Relaxed surfaces of NaTi2W2N5 (R-3m)

Miller indices refer to the conventional cell with roughly a = 2.9 Å, c = 41.1 Å. A slab's termination, or an adsorbate's site, needn't be the most stable one. Unless it was free, the lattice is the bulk crystal's, which may come from another functional.

A (0001) slab (10 N, 2 Na, 4 Ti and 4 W atoms), relaxed in r2SCAN:
20
Lattice="2.933 0 0 0 5.0802 0 0 0 28.4008" pbc="T T F"
Na 0 0.004 7.591
N 1.467 4.237 9.128
N 0 1.689 9.154
W 1.467 0.855 10.345
W 0 3.377 10.311
N 0 1.699 11.687
N 1.467 4.227 11.67
Ti 1.467 2.545 13.024
Ti 0 5.076 13.02
N 1.467 0.847 14.2
N 0 3.387 14.2
Ti 0 1.698 15.381
Ti 1.467 4.229 15.377
N 1.467 2.547 16.731
N 0 5.074 16.713
W 1.467 0.839 18.056
W 0 3.396 18.09
N 0 0.004 19.246
N 1.467 2.537 19.273
Na 0 1.689 20.81

A (01-12) slab (25 N, 5 Na, 10 Ti and 10 W atoms), relaxed in r2SCAN:
50
Lattice="2.933 0 0 0 13.686 0 0 0 28.9848" pbc="T T F"
W 0 3.674 7.6
N 1.467 2.312 8.102
N 1.467 4.851 8.394
Ti 0 1.033 8.894
Na 0 6.607 9.291
N 1.467 13.341 9.342
W 1.467 3.534 10.025
Ti 0 12.13 10.191
N 1.467 8.15 10.519
N 0 2.095 10.639
N 1.467 10.725 10.808
N 0 4.62 10.977
Ti 1.467 0.631 11.305
W 0 9.176 11.401
Na 1.467 6.225 11.969
N 0 13.043 11.971
W 0 3.21 12.52
Ti 1.467 11.753 12.606
N 0 7.854 12.973
N 1.467 1.778 13.148
N 0 10.365 13.314
N 1.467 4.299 13.505
Ti 0 0.308 13.789
W 1.467 8.941 13.968
Na 0 5.9 14.492
N 1.467 12.743 14.492
W 1.467 2.859 15.017
Ti 0 11.492 15.196
N 1.467 7.502 15.48
N 0 1.435 15.67
N 1.467 10.022 15.837
N 0 3.947 16.011
Ti 1.467 0.047 16.379
W 0 8.591 16.465
Na 1.467 5.575 17.016
N 0 12.443 17.014
W 0 2.624 17.584
Ti 1.467 11.17 17.679
N 0 7.18 18.008
N 1.467 1.075 18.177
N 0 9.705 18.346
N 1.467 3.65 18.466
Ti 0 13.357 18.793
W 1.467 8.267 18.96
N 1.467 12.145 19.643
Na 0 5.193 19.694
Ti 0 10.767 20.09
N 1.467 6.949 20.59
N 1.467 9.488 20.883
W 0 8.127 21.384

A (01-18) slab (25 N, 5 Na, 10 Ti and 10 W atoms), relaxed in r2SCAN:
50
Lattice="2.933 0 0 0 15.1763 0 0 0 25.4142" pbc="T T F"
N 0 7.712 7.527
W 1.467 2.137 7.709
N 0 0.689 7.766
Na 0 5.45 7.965
N 0 12.953 8.05
Ti 1.467 14.399 8.079
Ti 1.467 11.536 8.45
W 1.467 8.322 8.609
N 0 10.025 8.573
N 0 3 8.857
N 1.467 6.515 9.627
W 0 1.188 9.974
N 1.467 14.809 10.08
Ti 0 13.205 10.227
Na 1.467 4.206 10.39
N 1.467 11.784 10.434
Ti 0 10.349 10.595
N 1.467 8.78 10.803
W 0 7.211 10.947
N 1.467 1.894 11.245
N 0 5.358 11.892
W 1.467 0.053 12.226
N 0 13.669 12.349
Ti 1.467 12.057 12.468
Na 0 3.053 12.707
N 0 10.642 12.707
Ti 1.467 9.226 12.946
N 0 7.614 13.066
W 1.467 6.054 13.188
N 0 0.749 13.522
N 1.467 4.212 14.17
W 0 14.072 14.467
N 1.467 12.503 14.611
Ti 0 10.934 14.819
Na 1.467 1.901 15.024
N 1.467 9.5 14.98
Ti 0 8.078 15.187
N 1.467 6.474 15.334
W 0 4.919 15.44
N 1.467 14.768 15.787
N 0 3.107 16.557
N 0 11.258 16.841
W 1.467 12.961 16.805
Ti 1.467 9.747 16.965
Ti 1.467 6.884 17.335
Na 0 0.657 17.449
N 0 8.33 17.364
N 0 5.418 17.648
W 1.467 3.97 17.705
N 0 13.571 17.887

A (01-15) slab (50 N, 10 Na, 20 Ti and 20 W atoms), relaxed in r2SCAN:
100
Lattice="5.8661 0 0 1.4665 14.2254 0 0 0 27.0644" pbc="T T F"
Na 4.399 7.034 7.36
W 2.927 3.481 7.525
W 5.872 3.482 7.525
N 1.466 2.052 7.795
N 4.4 2.063 7.804
Ti 2.933 0.667 8.359
Ti 5.866 0.665 8.36
N 1.467 4.485 8.519
N 4.4 4.527 8.502
N 2.934 13.459 8.563
N 5.866 13.459 8.563
N 2.944 8.182 8.849
N 5.855 8.182 8.849
Ti 1.466 12.124 9.192
Ti 4.4 12.127 9.191
N 2.932 10.641 9.558
N 5.867 10.641 9.558
Na 2.896 5.989 9.779
Na 5.903 5.989 9.778
W 1.467 8.973 9.847
W 1.467 2.92 9.911
W 4.4 2.928 9.903
W 4.4 9.015 9.89
N 2.934 1.406 10.265
N 5.865 1.407 10.265
Ti 2.932 14.072 10.67
Ti 5.867 14.074 10.669
N 2.932 3.832 11.041
N 5.867 3.832 11.041
N 1.467 12.704 11.104
N 4.399 12.703 11.104
N 1.467 7.405 11.169
N 4.399 7.403 11.176
Ti 2.93 11.319 11.501
Ti 5.869 11.319 11.501
N 1.467 9.817 11.952
N 4.4 9.82 11.964
W 2.934 2.174 12.312
W 5.865 2.175 12.312
Na 1.466 5.238 12.314
Na 4.4 5.242 12.301
W 2.935 8.298 12.353
W 5.865 8.298 12.353
N 1.467 0.653 12.683
N 4.399 0.654 12.683
Ti 1.466 13.315 13.061
Ti 4.4 13.316 13.061
N 1.467 3.069 13.474
N 4.399 3.07 13.474
N 2.933 11.958 13.532
N 5.866 11.958 13.532
N 2.933 6.621 13.59
N 5.866 6.62 13.59
Ti 1.466 10.599 14.004
Ti 4.4 10.601 14.004
N 2.933 9.037 14.381
N 5.866 9.036 14.381
W 1.465 1.392 14.711
W 4.401 1.392 14.711
Na 5.865 4.447 14.763
Na 2.934 4.452 14.75
W 1.466 7.516 14.753
W 4.4 7.515 14.753
N 1.467 14.095 15.1
N 4.4 14.098 15.113
Ti 2.936 12.596 15.563
Ti 5.863 12.596 15.563
N 2.933 2.285 15.895
N 5.866 2.287 15.888
N 1.467 5.858 16.023
N 4.399 5.858 16.023
N 1.467 11.212 15.961
N 4.399 11.212 15.96
Ti 2.934 9.843 16.394
Ti 5.865 9.842 16.395
N 1.466 8.284 16.8
N 4.4 8.283 16.8
W 2.933 0.717 17.218
W 5.866 0.674 17.175
W 2.933 6.77 17.153
W 5.866 6.762 17.162
Na 1.504 3.701 17.286
Na 4.362 3.701 17.286
N 2.934 13.274 17.506
N 5.865 13.274 17.506
Ti 1.466 11.788 17.873
Ti 4.4 11.791 17.872
N 1.456 1.508 18.215
N 4.411 1.508 18.215
N 2.933 5.205 18.545
N 2.932 10.457 18.502
N 5.867 10.457 18.502
N 5.866 5.163 18.562
Ti 1.466 9.023 18.705
Ti 4.4 9.024 18.705
N 2.933 7.638 19.269
N 5.866 7.626 19.26
W 1.472 6.209 19.54
W 4.394 6.208 19.54
Na 5.866 2.656 19.704

A (0 2 -2 13) slab (45 N, 9 Na, 18 Ti and 18 W atoms), relaxed in r2SCAN with the first 37 atoms held:
90
Lattice="2.933 0 0 1.4665 29.3072 0 0 0 26.0352" pbc="T T F"
N 2.933 3.434 11.001
Ti 2.933 25.995 11.008
N 1.467 15.253 11.223
Na 1.467 19.834 11.252
N 1.467 24.415 11.281
N 1.467 6.927 11.503
Ti 2.933 13.673 11.496
W 2.933 22.855 11.563
N 1.467 12.269 11.841
W 2.933 1.682 12.118
Ti 2.933 10.864 12.185
N 1.467 17.611 12.178
N 1.467 0.122 12.4
Na 1.467 4.703 12.429
N 1.467 9.285 12.458
W 2.933 7.725 12.74
N 2.933 21.103 12.68
Ti 1.467 27.85 12.673
N 2.933 26.445 13.018
W 1.467 15.859 13.295
N 1.467 2.48 13.355
Ti 1.467 25.041 13.362
N 2.933 14.299 13.577
Na 2.933 18.88 13.606
N 2.933 23.461 13.635
N 2.933 5.973 13.857
Ti 1.467 12.719 13.85
W 1.467 21.901 13.917
N 2.933 11.315 14.195
W 1.467 0.728 14.472
Ti 1.467 9.91 14.539
N 2.933 16.657 14.532
Na 2.933 3.749 14.783
N 2.933 8.331 14.813
N 1.467 28.475 14.754
N 1.467 20.149 15.034
Ti 2.933 26.896 15.027
W 2.933 3.397 7.471
N 1.467 1.949 7.646
Na 1.467 6.788 7.736
Ti 2.933 0.498 8.078
N 2.933 23.103 8.121
N 2.933 28.358 8.188
N 1.467 4.343 8.556
W 1.467 17.539 8.653
Na 2.933 20.879 8.726
Ti 1.467 26.972 8.722
N 2.933 16.094 8.837
N 2.933 25.49 8.984
N 2.933 7.877 9.191
W 1.467 23.794 9.153
N 2.933 13.183 9.349
Ti 1.467 14.627 9.267
N 2.933 18.507 9.712
W 1.467 2.621 9.793
Ti 1.467 11.815 9.887
N 2.933 1.08 10.031
Na 2.933 5.637 10.07
N 2.933 10.29 10.172
W 1.467 8.652 10.344
N 1.467 22.059 10.305
Ti 2.933 28.801 10.326
N 1.467 27.402 10.669
W 2.933 16.79 10.972
W 1.467 6.788 15.06
N 1.467 25.495 15.364
N 2.933 1.528 15.727
W 2.933 14.932 15.699
Ti 2.933 24.1 15.705
N 1.467 13.217 15.852
N 1.467 22.515 15.995
Ti 2.933 11.737 16.152
W 2.933 20.975 16.237
N 1.467 5.066 16.314
Na 1.467 17.869 16.254
N 1.467 10.37 16.685
N 1.467 15.594 16.729
Ti 2.933 8.93 16.77
W 1.467 29.105 16.881
N 2.933 27.414 17.05
N 1.467 7.471 17.202
Na 1.467 2.708 17.31
Ti 1.467 25.942 17.31
W 2.933 6.028 17.378
N 2.933 19.334 17.513
N 2.933 24.568 17.84
N 1.467 0.49 17.914
Ti 1.467 23.128 17.95
N 2.933 21.706 18.423
W 1.467 20.268 18.566

A (1 0 -1 10) slab (50 N, 10 Na, 20 Ti and 20 W atoms), relaxed in r2SCAN with the first 38 atoms held:
100
Lattice="5.8661 0 0 0 16.004 0 0 0 25.5974" pbc="T T F"
N 0 6.687 11.004
N 2.933 6.687 11.004
Ti 1.467 11.176 11.199
Ti 4.4 11.176 11.199
Ti 0 8.738 11.721
Ti 2.933 8.738 11.721
N 1.467 13.227 11.916
N 4.4 13.227 11.916
N 0 4.528 12.35
N 2.933 4.528 12.35
W 1.467 5.998 12.431
W 4.4 5.998 12.431
Na 1.467 2.627 12.538
Na 4.4 2.627 12.538
N 0 10.629 12.538
N 2.933 10.629 12.538
W 1.467 15.26 12.644
W 4.4 15.26 12.644
N 0 0.725 12.725
N 2.933 0.725 12.725
N 1.467 8.031 13.16
N 4.4 8.031 13.16
Ti 0 12.519 13.354
Ti 2.933 12.519 13.354
Ti 1.467 10.082 13.876
Ti 4.4 10.082 13.876
N 0 14.57 14.071
N 2.933 14.57 14.071
N 1.467 5.872 14.506
N 4.4 5.872 14.506
W 0 7.342 14.587
W 2.933 7.342 14.587
Na 0 3.971 14.693
Na 2.933 3.971 14.693
N 1.467 11.973 14.693
N 4.4 11.973 14.693
W 0 0.599 14.799
W 2.933 0.599 14.799
N 2.931 2.555 7.362
Ti 5.86 5.777 7.717
N 1.445 10.689 7.793
N 4.419 10.691 7.792
Na 1.428 15.757 7.981
Na 4.438 15.755 7.981
N 5.865 1.967 8.055
W 1.397 3.293 8.22
W 4.469 3.288 8.22
N 5.865 7.727 8.242
N 0 13.908 8.308
N 2.933 13.91 8.308
N 2.934 7.932 8.357
W 1.46 12.501 8.543
W 4.406 12.502 8.54
Ti 5.865 9.737 8.718
Ti 2.932 9.839 8.729
N 1.478 5.3 8.865
N 4.386 5.299 8.867
Ti 1.522 7.362 9.457
Ti 4.342 7.369 9.472
N 2.933 11.878 9.865
N 5.865 11.899 9.877
N 1.483 3.162 10.216
N 4.381 3.164 10.216
W 0 4.669 10.332
W 2.932 4.689 10.279
N 1.453 9.267 10.293
N 4.411 9.272 10.289
Na 2.933 1.249 10.428
Na 5.865 1.251 10.393
W 0 13.946 10.508
W 2.932 13.938 10.507
N 1.471 15.4 10.539
N 4.395 15.398 10.537
N 1.466 2.096 14.897
N 4.4 2.098 14.896
N 2.934 9.402 15.23
N 5.865 9.402 15.231
Ti 4.399 13.875 15.457
Ti 1.468 13.852 15.629
Ti 0.058 11.416 16.185
Ti 2.878 11.414 16.183
N 1.467 15.927 16.203
N 4.399 15.919 16.207
W 1.467 8.746 16.574
W 4.4 8.86 16.579
N 2.947 7.386 16.776
N 5.853 7.385 16.775
W 1.467 2.006 16.899
W 4.399 2.013 16.898
N 2.949 13.4 16.938
N 5.85 13.4 16.937
Na 1.467 5.44 17.122
Na 4.4 5.46 17.114
N 0.002 3.235 17.233
N 2.932 3.235 17.235
N 1.467 10.598 17.257
N 4.401 10.776 17.429
Ti 2.953 15.394 17.547
Ti 5.847 15.391 17.548
Ti 4.4 12.704 18.021

A (0 1 -1 11) slab (25 N, 5 Na, 10 Ti and 10 W atoms), relaxed in r2SCAN with the first 19 atoms held:
50
Lattice="2.933 0 0 1.4665 16.4676 0 0 0 24.7705" pbc="T T F"
Na 2.933 8.181 10.648
N 2.933 5.811 11.076
W 1.467 11.065 11.6
Ti 2.933 0.674 11.66
N 1.467 2.276 11.732
N 2.933 12.649 11.659
Ti 1.467 14.25 11.731
N 2.933 15.696 11.696
W 2.933 3.86 11.792
N 1.467 9.114 12.315
Na 1.467 6.744 12.743
N 1.467 4.374 13.171
W 2.933 9.628 13.694
N 2.933 0.839 13.827
N 1.467 11.212 13.754
Ti 2.933 12.814 13.826
N 1.467 14.26 13.79
Ti 2.933 15.705 13.755
W 1.467 2.423 13.886
N 2.933 15.651 7.274
N 1.467 2.157 7.379
N 1.467 5.082 7.465
Ti 2.933 0.661 7.559
Ti 2.933 3.584 7.578
W 2.933 6.525 7.617
W 1.467 14.177 7.706
N 1.467 12.176 8.106
Na 1.467 9.849 8.364
N 1.467 7.22 8.875
W 2.933 12.521 9.521
Ti 2.933 15.69 9.535
N 2.933 0.674 9.581
Ti 1.467 2.135 9.553
N 2.933 3.723 9.629
W 1.467 5.279 9.724
N 1.467 14.102 9.684
N 2.933 10.552 10.181
N 2.933 7.671 14.353
Na 2.933 5.329 14.89
N 2.933 2.944 15.281
W 1.467 8.056 15.742
Ti 1.467 11.189 15.786
Ti 1.467 14.22 15.783
N 2.933 15.75 15.847
W 2.933 0.99 16.038
N 2.933 9.71 15.957
N 2.933 12.697 15.959
N 1.467 6.525 16.597
Na 1.467 3.842 17.036
N 1.467 1.473 17.184

A (0 1 -1 11) slab (50 N, 10 Na, 20 Ti and 20 W atoms), relaxed in r2SCAN:
100
Lattice="5.8661 0 0 1.4665 16.4676 0 0 0 25.294" pbc="T T F"
Na 4.4 0.617 7.259
N 2.934 13.837 7.604
N 5.867 14.141 7.822
N 1.466 4.994 8.232
N 4.4 5.064 8.207
N 1.467 8.031 8.394
N 4.399 8.033 8.426
Ti 2.935 6.515 8.532
Ti 5.866 6.524 8.535
N 1.458 10.949 8.459
N 4.407 10.948 8.46
W 2.953 3.539 8.621
W 5.844 3.54 8.622
Ti 2.928 9.483 8.608
Ti 5.869 9.52 8.617
W 2.933 12.485 8.686
W 5.866 12.635 8.698
N 2.945 1.479 8.974
N 5.853 1.479 8.974
Na 1.533 15.429 9.208
Na 4.334 15.428 9.208
N 1.464 12.975 10.049
N 4.402 12.976 10.049
W 1.466 1.816 10.393
W 4.399 1.819 10.417
Ti 4.399 4.968 10.443
Ti 1.466 5.02 10.497
N 2.946 6.451 10.543
N 5.853 6.451 10.543
N 2.921 3.398 10.608
N 5.878 3.398 10.608
Ti 1.466 7.91 10.561
Ti 4.399 7.913 10.572
N 2.934 9.479 10.653
N 5.865 9.48 10.657
W 1.462 11.019 10.784
W 4.404 11.02 10.785
N 2.933 16.31 11.021
N 5.866 16.317 11.026
Na 2.933 13.957 11.581
Na 5.866 13.975 11.575
N 2.934 11.546 12.136
N 5.866 11.549 12.14
W 2.932 0.341 12.444
W 5.867 0.342 12.441
N 1.467 1.899 12.551
N 4.399 1.902 12.566
N 4.4 4.978 12.637
Ti 2.928 6.428 12.603
Ti 5.871 6.429 12.602
Ti 2.938 3.522 12.691
Ti 5.861 3.521 12.692
N 1.466 4.971 12.657
N 1.467 8.048 12.728
N 4.4 8.051 12.743
W 2.934 9.608 12.85
W 5.865 9.608 12.853
N 1.467 14.868 13.154
N 4.399 14.871 13.158
Na 1.466 12.442 13.719
Na 4.4 12.46 13.713
N 1.467 10.1 14.268
N 4.4 10.107 14.273
W 2.928 15.398 14.509
W 5.87 15.399 14.51
N 2.932 0.471 14.641
N 5.867 0.47 14.637
Ti 1.467 2.037 14.722
Ti 4.4 2.04 14.733
N 2.945 6.552 14.686
N 5.855 6.552 14.686
N 2.92 3.499 14.751
N 5.88 3.499 14.751
Ti 4.4 4.93 14.797
Ti 1.467 4.981 14.851
W 1.467 8.131 14.877
W 4.4 8.134 14.901
N 2.93 13.442 15.245
N 5.868 13.442 15.245
Na 2.999 10.989 16.086
Na 5.8 10.989 16.086
N 2.921 8.471 16.32
N 5.879 8.471 16.32
W 1.466 13.782 16.596
W 4.4 13.932 16.608
Ti 5.863 0.43 16.677
Ti 2.938 0.467 16.686
W 2.913 6.41 16.673
W 5.888 6.41 16.672
Ti 2.931 3.435 16.762
Ti 5.867 3.426 16.759
N 2.925 15.469 16.834
N 5.874 15.468 16.835
N 1.467 1.917 16.868
N 4.399 1.919 16.9
N 1.466 4.886 17.087
N 4.4 4.955 17.062
N 1.466 12.276 17.472
N 4.399 12.581 17.69
Na 1.466 9.333 18.035

A (11-26) slab (40 N, 8 Na, 16 Ti and 16 W atoms), relaxed in r2SCAN:
80
Lattice="5.0802 0 0 1.6934 13.894 0 0 0 26.0858" pbc="T T F"
N 2.168 10.982 7.541
W 5.318 3.651 7.645
N 1.765 4.68 7.61
Na 3.437 6.646 7.707
Ti 5.727 12.243 7.927
N 4.15 13.528 7.978
N 5.11 8.385 8.3
Ti 0.949 0.925 8.37
N 4.271 2.14 8.609
W 1.44 9.465 8.695
W 2.589 3.411 8.925
Ti 3.169 11.933 8.858
N 4.971 10.883 9.05
N 4.309 4.622 9.068
Na 0.891 6.326 9.349
N 1.677 13.273 9.339
Ti 3.397 0.542 9.547
N 2.531 8.087 9.68
N 1.713 1.827 10.028
W 4.188 9.206 10.079
W 5.107 3.143 10.35
N 2.522 10.533 10.368
N 1.76 4.332 10.57
Ti 5.913 11.868 10.651
Na 3.414 6.018 10.856
N 4.239 13.006 10.903
Ti 0.841 0.183 11.092
N 5.053 7.709 11.198
N 4.258 1.533 11.461
W 1.659 8.885 11.488
W 2.583 2.833 11.765
N 5.054 10.183 11.778
N 4.261 4.034 12.016
Ti 3.346 11.521 12.062
Na 0.856 5.703 12.32
N 1.692 12.665 12.349
N 2.503 7.393 12.635
Ti 5.136 13.82 12.62
N 1.708 1.22 12.873
W 4.197 8.571 12.909
W 5.117 2.537 13.177
N 2.525 9.888 13.213
N 1.731 3.715 13.451
Ti 5.871 11.181 13.466
N 4.235 12.337 13.737
Na 3.378 5.405 13.766
Ti 2.581 13.481 14.024
N 5.052 7.074 14.069
N 4.26 0.925 14.308
W 1.651 8.275 14.32
W 2.574 2.223 14.597
N 5.056 9.575 14.625
N 4.26 3.399 14.888
Ti 3.393 10.925 14.994
Na 0.82 5.09 15.23
N 1.688 11.996 15.183
Ti 5.094 13.134 15.435
N 2.473 6.776 15.516
N 1.711 0.575 15.717
W 4.206 7.965 15.736
W 5.126 1.901 16.006
N 2.52 9.281 16.058
N 1.703 3.02 16.405
Ti 5.917 10.566 16.538
Na 3.342 4.782 16.737
N 4.25 11.729 16.747
N 4.343 0.224 17.036
N 5.004 6.486 17.018
W 1.645 7.696 17.161
Ti 2.757 13.069 17.228
W 2.794 1.643 17.391
N 5.042 8.968 17.477
Ti 3.285 10.182 17.715
N 4.203 2.722 17.785
N 1.777 11.474 18.107
Ti 5.28 12.759 18.159
Na 0.796 4.461 18.378
W 3.996 7.456 18.44
N 2.066 0.126 18.545
N 2.469 6.428 18.476

A (1 1 -2 18) slab (45 N, 9 Na, 18 Ti and 18 W atoms), relaxed in r2SCAN:
90
Lattice="5.0802 0 0 1.6934 16.1822 0 0 0 25.9412" pbc="T T F"
Ti 3.099 5.483 7.52
N 0.134 0.97 7.749
Na 2.629 14.981 7.747
N 2.391 3.737 7.871
N 1.655 6.596 8.037
W 1.753 11.281 7.965
N 5.844 9.554 8.215
N 3.337 12.254 8.168
W 1.548 1.86 8.485
Ti 0.801 4.769 8.702
Ti 5.241 7.724 8.683
N 2.569 0.115 8.892
W 4.151 10.621 9.031
N 4.197 5.872 9.153
Na 5.035 13.986 9.182
N 5.09 2.971 9.287
N 3.416 8.73 9.48
W 4.241 1.017 9.593
N 5.903 11.689 9.607
Ti 3.426 4 9.77
Ti 2.606 6.914 9.849
N 1.699 15.387 10.107
W 1.677 9.808 10.218
N 2.572 2.144 10.396
N 1.664 5.055 10.491
Na 2.539 13.158 10.486
N 0.834 7.918 10.652
W 1.704 0.212 10.828
N 3.407 10.854 10.87
Ti 4.978 6.039 11.063
Ti 0.855 3.247 11.173
N 4.235 14.574 11.368
W 4.238 9.03 11.464
N 5.085 1.306 11.577
N 4.21 4.239 11.737
Na 5.096 12.32 11.751
N 3.37 7.136 11.932
W 5.932 15.583 12.041
N 5.937 10.046 12.106
Ti 3.344 2.448 12.308
Ti 2.514 5.205 12.399
N 1.709 13.771 12.601
W 1.687 8.24 12.674
N 2.558 0.512 12.804
N 1.693 3.423 12.971
Na 2.54 11.515 12.971
N 0.829 6.335 13.138
N 3.371 9.258 13.34
W 3.393 14.789 13.268
Ti 0.873 1.642 13.542
Ti 5.123 4.399 13.634
N 4.223 12.983 13.835
W 4.228 7.447 13.9
N 1.71 15.893 14.009
N 4.257 2.608 14.204
Na 5.065 10.709 14.19
N 3.382 5.541 14.364
W 5.922 13.999 14.478
N 5.925 8.455 14.573
Ti 2.532 3.599 14.768
Ti 3.489 0.808 14.878
W 1.682 6.635 15.113
N 1.673 12.175 15.071
N 4.247 15.111 15.289
N 1.723 1.792 15.451
N 0.815 4.703 15.545
Na 2.541 9.871 15.455
W 3.403 13.221 15.723
N 3.381 7.642 15.834
Ti 2.474 16.115 16.092
Ti 5.041 2.847 16.171
W 4.226 5.83 16.348
N 4.257 11.34 16.334
N 1.664 14.299 16.461
N 3.377 3.876 16.655
N 4.27 0.975 16.788
Na 5.125 9.043 16.759
W 6.009 12.408 16.91
N 0.818 6.732 17.05
Ti 2.586 2.078 17.239
Ti 4.919 15.305 17.258
W 1.839 4.987 17.456
N 4.317 13.475 17.727
N 1.743 10.775 17.774
N 1.732 0.251 17.905
W 3.327 11.748 17.977
N 0.996 3.11 18.07
N 3.252 5.877 18.192
Na 2.451 8.048 18.194
Ti 0.288 1.364 18.421

A (1 1 -2 15) slab (40 N, 8 Na, 16 Ti and 16 W atoms), relaxed in r2SCAN with the first 30 atoms held:
80
Lattice="5.0802 0 0 -0.8467 15.4339 0 0 0 25.0567" pbc="T T F"
Na 3.387 5.975 10.636
W 4.233 9.239 10.731
Ti 3.387 12.312 10.724
N 4.233 3.771 11.113
N 1.693 0.836 11.195
N 1.693 13.344 11.281
N 0 7.482 11.45
N 2.54 10.418 11.368
W 0 2.015 11.831
Ti 0 14.375 11.838
Na 0.847 5.278 11.927
W 1.693 8.542 12.022
Ti 0.847 11.615 12.015
N 1.693 3.075 12.403
N 4.233 0.139 12.485
N 4.233 12.647 12.572
N 2.54 6.785 12.74
N 0 9.721 12.659
W 2.54 1.318 13.122
Ti 2.54 13.679 13.129
Na 3.387 4.582 13.217
W 4.233 7.845 13.312
Ti 3.387 10.919 13.305
N 4.233 2.378 13.694
N 0.847 14.876 13.775
N 2.54 9.024 13.949
N 1.693 11.95 13.862
N 0 6.089 14.031
W 0 0.622 14.412
Ti 0 12.982 14.419
N 4.849 0.057 7.494
N 2.587 9.727 7.612
N -0.283 12.376 7.625
Na 3.461 7.541 7.74
Ti 3.372 1.084 8.106
W 2.691 3.953 8.145
Ti 3.453 13.717 8.097
W 4.05 10.627 8.236
N 4.179 5.018 8.387
N 1.648 2.21 8.605
N 1.669 14.767 8.655
N 0.007 8.988 8.783
N 2.518 11.868 8.96
Ti 0.836 0.374 9.07
Ti 0.815 12.957 9.192
W -0.006 3.368 9.265
Na 0.797 6.703 9.274
W 1.696 9.938 9.459
N 1.696 4.452 9.804
N 4.226 1.518 9.896
N 4.241 14.054 9.924
N 2.537 8.179 10.115
N 0.03 11.132 10.117
W 2.518 2.683 10.566
Ti 2.539 15.055 10.568
Na 0.859 3.871 14.525
W 1.708 7.171 14.575
Ti 0.835 10.221 14.642
N 1.694 1.677 15.034
N 3.357 14.167 15.033
N 0.001 8.331 15.233
N 4.218 11.259 15.201
N 2.54 5.412 15.354
W 1.685 15.352 15.686
Na 3.438 3.158 15.871
W 4.246 6.503 15.889
Ti 3.316 9.507 15.897
Ti 2.594 12.307 15.977
N 0.869 13.41 16.2
N 4.212 0.872 16.367
N 2.585 7.669 16.56
N 1.723 10.541 16.633
N 0.047 4.844 16.756
Ti 0.017 11.723 16.948
W -0.675 14.676 16.915
W 1.537 5.908 17.004
Ti 0.913 8.73 16.984
Na 0.766 2.322 17.418
N 1.639 0.133 17.535
N 3.676 12.923 17.554
